Relaxed surfaces of SrLa2SiGe2 (Cmcm)

Miller indices refer to the conventional cell with roughly a = 14.0 Å, b = 11.3 Å, c = 4.1 Å. A slab's termination, or an adsorbate's site, needn't be the most stable one. Unless it was free, the lattice is the bulk crystal's, which may come from another functional.

A (010) slab (8 Ge, 8 La, 4 Si and 4 Sr atoms), relaxed in RPBE:
24
Lattice="4.1461 0 0 0 14.119 0 0 0 24.5842" pbc="T T F"
Sr 3.11 0 7.803
La 3.11 4.877 7.916
La 3.11 9.243 7.916
Ge 1.037 2.491 8.501
Ge 1.037 11.628 8.501
Si 1.037 7.06 8.722
Ge 3.11 2.465 10.232
Si 3.11 7.06 10.212
Ge 3.11 11.654 10.232
Sr 1.037 0 10.99
La 1.037 4.773 11.039
La 1.037 9.346 11.039
La 3.11 2.287 13.546
La 3.11 11.832 13.546
Sr 3.11 7.06 13.594
Si 1.037 0 14.372
Ge 1.037 4.595 14.352
Ge 1.037 9.524 14.352
Si 3.11 0 15.862
Ge 3.11 4.569 16.083
Ge 3.11 9.55 16.083
La 1.037 2.183 16.668
La 1.037 11.936 16.668
Sr 1.037 7.06 16.782

A (010) slab with N added as an adsorbate (16 Ge, 16 La, 1 N, 8 Si and 8 Sr atoms), relaxed in RPBE with the first 24 atoms held:
49
Lattice="8.2921 0 0 0 14.119 0 0 0 24.5842" pbc="T T F"
Sr 3.11 0 6.553
Sr 7.256 0 6.553
La 3.11 4.877 6.666
La 7.256 4.877 6.666
La 3.11 9.243 6.666
La 7.256 9.243 6.666
Ge 1.037 2.491 7.251
Ge 5.183 2.491 7.251
Ge 1.037 11.628 7.251
Ge 5.183 11.628 7.251
Si 1.037 7.06 7.472
Si 5.183 7.06 7.472
Ge 3.11 2.465 8.982
Ge 7.256 2.465 8.982
Si 3.11 7.06 8.962
Si 7.256 7.06 8.962
Ge 3.11 11.654 8.982
Ge 7.256 11.654 8.982
Sr 1.037 0 9.74
Sr 5.183 0 9.74
La 1.037 4.773 9.789
La 5.183 4.773 9.789
La 1.037 9.346 9.789
La 5.183 9.346 9.789
La 3.109 2.359 12.241
La 3.109 11.76 12.241
La 7.259 2.322 12.298
La 7.259 11.797 12.298
Sr 3.108 7.06 12.393
Sr 7.257 7.06 12.398
Si 0.987 0 13.004
Si 5.241 0 13.018
Ge 1.028 4.592 13.201
Ge 5.195 4.594 13.193
Ge 1.028 9.527 13.201
Ge 5.195 9.525 13.193
Si 3.117 0 14.202
Si 7.261 0 14.528
Ge 3.115 4.511 14.909
Ge 7.254 4.503 14.914
Ge 3.115 9.608 14.909
Ge 7.254 9.617 14.914
La 5.047 1.973 15.441
La 5.047 12.146 15.441
La 1.218 1.933 15.469
La 1.218 12.186 15.469
Sr 1.022 7.06 15.596
Sr 5.2 7.06 15.598
N 3.008 0 15.984

A (010) slab (16 Ge, 16 La, 8 Si and 8 Sr atoms), relaxed in RPBE with the first 24 atoms held:
48
Lattice="8.2921 0 0 0 14.119 0 0 0 24.5842" pbc="T T F"
Sr 3.11 0 6.553
Sr 7.256 0 6.553
La 3.11 4.877 6.666
La 7.256 4.877 6.666
La 3.11 9.243 6.666
La 7.256 9.243 6.666
Ge 1.037 2.491 7.251
Ge 5.183 2.491 7.251
Ge 1.037 11.628 7.251
Ge 5.183 11.628 7.251
Si 1.037 7.06 7.472
Si 5.183 7.06 7.472
Ge 3.11 2.465 8.982
Ge 7.256 2.465 8.982
Si 3.11 7.06 8.962
Si 7.256 7.06 8.962
Ge 3.11 11.654 8.982
Ge 7.256 11.654 8.982
Sr 1.037 0 9.74
Sr 5.183 0 9.74
La 1.037 4.773 9.789
La 5.183 4.773 9.789
La 1.037 9.346 9.789
La 5.183 9.346 9.789
La 3.11 2.286 12.294
La 7.256 2.285 12.294
Sr 3.11 7.06 12.343
Sr 7.256 7.06 12.343
La 3.11 11.833 12.294
La 7.256 11.834 12.294
Si 1.037 0 13.129
Si 5.182 0 13.129
Ge 1.037 4.593 13.105
Ge 5.183 4.593 13.105
Ge 1.037 9.526 13.105
Ge 5.183 9.526 13.105
Si 3.11 0 14.609
Si 7.256 0 14.61
Ge 3.11 4.569 14.838
Ge 7.256 4.568 14.837
Ge 3.11 9.55 14.838
Ge 7.256 9.551 14.837
La 1.037 2.181 15.416
La 5.183 2.181 15.416
La 1.037 11.938 15.416
La 5.183 11.938 15.416
Sr 1.036 7.06 15.528
Sr 5.183 7.06 15.528
